Relaxed structures: Cmcm YSi(001) on Cmcm HfTe5(010)

5 cells of YSi(001) on 2 of HfTe5(010), with [310] along [100]; the film is strained by +1.1% and −3.7% in the plane and +1.0% along its normal. The learned potential PET-MAD placed the film on the substrate, for up to three pairs of terminations. DFT then relaxed up to 6 Å on each side of the interface, with the rest of the substrate held and the rest of the film rigid, and the same atoms of each slab alone.

The interface (8 Hf, 30 Si, 40 Te and 30 Y atoms), relaxed in r2SCAN+rVV10:
108
Lattice="7.989 0 0 0 13.7101 0 0 0 38.4" pbc="T T F"
Te 1.994 2.042 7.149
Te 5.989 2.042 7.149
Te 1.99 4.798 7.139
Te 5.984 4.798 7.139
Te 0 10.295 8.476
Te 3.994 10.295 8.476
Hf 3.989 3.43 8.829
Hf 7.984 3.43 8.829
Te 1.992 7.726 9.173
Te 5.986 7.726 9.173
Te 1.989 12.84 9.174
Te 5.984 12.84 9.174
Te 3.992 0.887 10.371
Te 7.986 0.887 10.371
Te 3.987 5.972 10.37
Te 7.981 5.972 10.37
Hf 1.999 10.283 10.682
Hf 5.994 10.283 10.682
Te 1.993 3.442 11.021
Te 5.987 3.442 11.021
Te 0 8.903 12.365
Te 3.994 8.903 12.365
Te 0 11.662 12.365
Te 3.994 11.662 12.365
Te 0 2.048 14.472
Te 3.994 2.048 14.472
Te 0 4.807 14.472
Te 3.994 4.807 14.472
Te 2.043 10.256 15.77
Te 5.721 10.385 15.829
Hf 2.002 3.379 16.113
Hf 6.005 3.509 16.103
Te 0.001 7.619 16.312
Te 7.668 12.672 16.282
Te 3.95 7.987 16.504
Te 3.894 12.934 16.779
Te 5.981 6.066 17.596
Hf 7.906 10.154 17.631
Te 2.056 5.724 17.708
Te 1.938 1.017 17.782
Te 6.091 1.143 17.781
Hf 3.601 10.391 18.266
Te 7.926 3.484 18.439
Te 4.113 3.567 18.359
Te 1.257 11.913 19.382
Te 5.981 9.348 19.538
Te 1.754 8.317 19.608
Te 4.893 13.166 20.549
Si 3.135 11.251 21.066
Y 2.146 0.556 21.212
Y 5.438 3.103 21.27
Y 0.766 5.823 21.292
Si 5.881 6.029 21.619
Y 4.016 8.513 21.638
Y 7.163 11.421 21.591
Si 2.574 3.417 21.681
Si 7.401 0.783 21.756
Si 0.961 9.052 21.908
Si 3.508 2.269 23.548
Si 6.742 4.954 23.538
Y 3.767 5.342 23.55
Y 0.541 2.648 23.633
Si 1.963 7.648 23.552
Y 6.921 8.024 23.593
Si 5.135 10.458 23.587
Si 0.325 13.279 23.58
Y 5.303 13.604 23.613
Y 2.166 10.883 23.698
Y 2.411 0.302 25.549
Y 5.594 3.029 25.529
Si 5.788 6.136 25.55
Y 4.018 8.505 25.542
Si 0.987 8.899 25.541
Y 7.194 11.25 25.51
Si 4.218 11.652 25.537
Si 7.391 0.682 25.563
Si 2.61 3.419 25.55
Y 0.803 5.758 25.55
Si 3.597 2.173 27.477
Y 0.602 2.551 27.494
Si 6.793 4.915 27.477
Y 3.798 5.293 27.494
Si 1.999 7.657 27.477
Y 6.994 8.035 27.494
Si 5.195 10.399 27.477
Y 2.2 10.777 27.494
Si 0.402 13.141 27.477
Y 5.396 13.519 27.494
Y 2.447 0.245 29.43
Si 7.431 0.637 29.438
Y 5.643 2.987 29.43
Si 2.638 3.38 29.438
Y 0.849 5.73 29.43
Si 5.833 6.122 29.438
Y 4.045 8.472 29.43
Si 1.04 8.864 29.438
Y 7.24 11.214 29.43
Si 4.235 11.606 29.438
Si 3.532 2.278 31.366
Y 0.64 2.49 31.365
Si 6.727 5.02 31.366
Y 3.836 5.232 31.365
Si 1.934 7.762 31.366
Y 7.032 7.975 31.365
Si 5.13 10.504 31.366
Y 2.238 10.717 31.365
Si 0.336 13.246 31.366
Y 5.434 13.459 31.365

The strained slab of Cmcm YSi(001) alone (30 Si and 30 Y atoms), relaxed in r2SCAN+rVV10:
60
Lattice="7.989 0 0 0 13.7101 0 0 0 23.04" pbc="T T F"
Y 2.354 0.345 6.635
Si 7.44 0.551 6.623
Y 5.55 3.087 6.635
Si 2.647 3.293 6.623
Y 0.757 5.829 6.635
Si 5.842 6.035 6.623
Y 3.952 8.571 6.635
Si 1.049 8.777 6.623
Y 7.148 11.313 6.635
Si 4.244 11.519 6.623
Si 3.537 2.221 8.572
Y 0.544 2.583 8.576
Si 6.733 4.963 8.572
Y 3.74 5.325 8.576
Si 1.939 7.705 8.572
Y 6.935 8.067 8.576
Si 5.135 10.447 8.572
Y 2.142 10.809 8.576
Si 0.342 13.189 8.572
Y 5.337 13.551 8.576
Y 2.388 0.28 10.523
Y 5.583 3.022 10.523
Y 0.79 5.764 10.523
Y 3.985 8.506 10.523
Y 7.181 11.248 10.523
Si 7.363 0.676 10.553
Si 2.569 3.418 10.553
Si 5.765 6.16 10.553
Si 0.972 8.902 10.553
Si 4.167 11.644 10.553
Si 3.568 2.179 12.47
Y 0.574 2.557 12.488
Si 6.764 4.921 12.47
Y 3.769 5.299 12.488
Si 1.971 7.663 12.47
Y 6.965 8.041 12.488
Si 5.166 10.405 12.47
Y 2.171 10.783 12.488
Si 0.373 13.147 12.47
Y 5.367 13.525 12.488
Y 2.418 0.252 14.423
Si 7.402 0.643 14.431
Y 5.614 2.994 14.423
Si 2.609 3.386 14.431
Y 0.821 5.736 14.423
Si 5.804 6.128 14.431
Y 4.016 8.478 14.423
Si 1.011 8.87 14.431
Y 7.212 11.22 14.423
Si 4.207 11.612 14.431
Si 3.503 2.284 16.359
Y 0.612 2.496 16.359
Si 6.699 5.026 16.359
Y 3.807 5.238 16.359
Si 1.905 7.768 16.359
Y 7.003 7.981 16.359
Si 5.101 10.51 16.359
Y 2.209 10.723 16.359
Si 0.307 13.252 16.359
Y 5.405 13.465 16.359
